Relaxed surfaces of NNaTa4Ti6V3S25 (P3)

Miller indices refer to the conventional cell with roughly a = 12.2 Å, c = 6.8 Å. A slab's termination, or an adsorbate's site, needn't be the most stable one. Unless it was free, the lattice is the bulk crystal's, which may come from another functional.

A (0001) slab (2 N, 2 Na, 50 S, 8 Ta, 12 Ti and 6 V atoms, net moment 5.2 μB), relaxed in r2SCAN with the first 27 atoms held:
80
Lattice="12.3236 0 0 -6.1607 10.6832 0 0 0 26.6385" pbc="T T F"
Ti 1.261 1.243 10.849
Ta -0.017 7.04 10.794
Ti 10.615 0.407 10.868
Ta 4.577 2.275 10.933
Ti -0.843 3.749 10.875
V 2.346 4.646 10.868
V -3.37 6.274 10.852
Ti 3.293 7.977 10.921
Ti 6.662 8.973 10.891
Ti -2.358 9.579 10.863
V 0.912 10.5 10.862
Ta 8.18 2.867 10.97
Ta 5.747 5.648 10.975
S 5.218 0.267 12.288
S 6.156 3.553 12.335
S 9.493 4.411 12.277
S 0.457 5.206 12.312
S 3.773 6.04 12.315
S -1.914 7.663 12.26
S 1.4 8.512 12.256
S 8.566 1.075 12.391
S -0.447 1.965 12.362
S 2.792 2.731 12.359
S 7.13 6.881 12.39
S 4.695 9.301 12.378
S -4.213 10.111 12.363
Na -0.017 7.196 14.248
Na -0.012 7.155 7.477
S -1.435 5.7 9.387
S 1.928 6.581 9.399
S -0.494 9.07 9.41
S 3.274 0.833 9.47
S 6.642 1.661 9.469
S 9.983 2.402 9.468
S 0.924 3.192 9.451
S 4.267 4.126 9.463
S 7.568 4.923 9.492
S 5.23 7.436 9.488
S -3.843 8.262 9.496
S 2.894 9.873 9.513
N 6.168 10.665 10.152
S 3.253 0.867 16.169
S 6.629 1.699 16.169
S 9.965 2.464 16.177
S 0.902 3.272 16.176
S 4.244 4.18 16.151
S 7.58 4.994 16.191
S -1.425 5.769 16.182
S 1.889 6.633 16.196
S 5.207 7.495 16.186
S -3.838 8.3 16.213
S -0.515 9.102 16.184
S 2.86 9.915 16.227
N -0.015 0.04 16.841
Ti 10.599 0.473 17.564
Ti 1.232 1.301 17.551
Ta 4.552 2.318 17.599
Ti -0.874 3.849 17.606
V 2.326 4.686 17.578
V -3.37 6.33 17.57
Ti 3.255 8.05 17.644
Ti 6.643 9.031 17.573
Ti -2.37 9.615 17.591
V 0.881 10.529 17.583
Ta 8.155 2.911 17.668
Ta 5.75 5.71 17.656
Ta -0.036 7.12 17.679
S 5.194 0.335 18.993
S 2.777 2.782 19.049
S 6.131 3.61 19.009
S 9.46 4.455 18.992
S 3.755 6.07 18.996
S -1.946 7.729 19.029
S 1.391 8.573 19.026
S 8.548 1.125 19.088
S -0.473 2.004 19.06
S 0.437 5.24 19.073
S 7.103 6.947 19.084
S 4.683 9.356 19.072
S -4.246 10.172 19.058

A (0001) slab (2 N, 2 Na, 50 S, 8 Ta, 12 Ti and 6 V atoms, net moment 5.2 μB), relaxed in r2SCAN with the first 27 atoms held:
80
Lattice="12.3236 0 0 -6.1607 10.6832 0 0 0 26.5352" pbc="T T F"
Na -0.017 7.196 12.287
S -1.444 5.724 14.248
S 3.263 0.855 14.31
S 6.635 1.696 14.306
S 9.969 2.43 14.308
S 0.908 3.22 14.293
S 4.259 4.15 14.298
S 7.571 4.963 14.332
S 1.917 6.611 14.258
S 5.223 7.459 14.326
S -3.844 8.278 14.344
S -0.506 9.101 14.273
S 2.883 9.9 14.355
N 12.317 0.006 14.992
Ta -0.03 7.068 15.631
Ti 10.602 0.435 15.705
Ti 1.248 1.271 15.686
Ti -0.856 3.777 15.713
V 2.333 4.674 15.705
V -3.382 6.301 15.689
Ti 6.649 9.001 15.728
Ti -2.371 9.606 15.7
V 0.899 10.528 15.699
Ta 4.564 2.303 15.771
Ta 8.167 2.894 15.807
Ta 5.734 5.675 15.812
Ti 3.28 8.005 15.758
S -1.457 5.723 7.478
S 1.954 6.622 7.495
S -0.515 9.144 7.494
S 3.261 0.885 7.614
S 6.638 1.713 7.606
S 9.964 2.441 7.615
S 0.931 3.236 7.607
S 4.279 4.153 7.605
S 7.568 4.97 7.624
S 5.246 7.479 7.623
S -3.859 8.302 7.631
S 2.9 9.932 7.64
N -0.005 0.033 8.308
Ta -0.026 7.139 8.709
Ti 10.609 0.467 9.026
Ti 1.24 1.297 9.012
Ti -0.871 3.844 8.987
V 2.385 4.672 8.977
V -3.374 6.312 8.971
Ti 3.269 8.034 9.008
Ti 6.64 9.021 9.035
Ti -2.391 9.603 8.973
V 0.911 10.533 8.979
Ta 4.567 2.279 9.093
Ta 8.161 2.903 9.109
Ta 5.752 5.692 9.109
S 0.457 5.289 10.336
S -1.884 7.697 10.318
S 1.376 8.534 10.324
S 5.217 0.294 10.413
S 9.492 4.463 10.406
S 3.749 6.075 10.423
S 8.548 1.11 10.53
S -0.465 2.03 10.498
S 2.788 2.782 10.51
S 6.153 3.602 10.475
S 7.129 6.927 10.525
S 4.673 9.332 10.509
S -4.209 10.143 10.499
S 5.207 0.301 17.129
S 9.487 4.423 17.123
S -1.913 7.691 17.121
S 1.388 8.535 17.115
S 8.552 1.091 17.223
S -0.458 1.986 17.201
S 2.776 2.759 17.196
S 6.143 3.585 17.176
S 0.448 5.231 17.165
S 3.756 6.066 17.155
S 7.117 6.914 17.227
S 4.683 9.327 17.218
S -4.224 10.14 17.202
Na -0.026 7.207 19.064
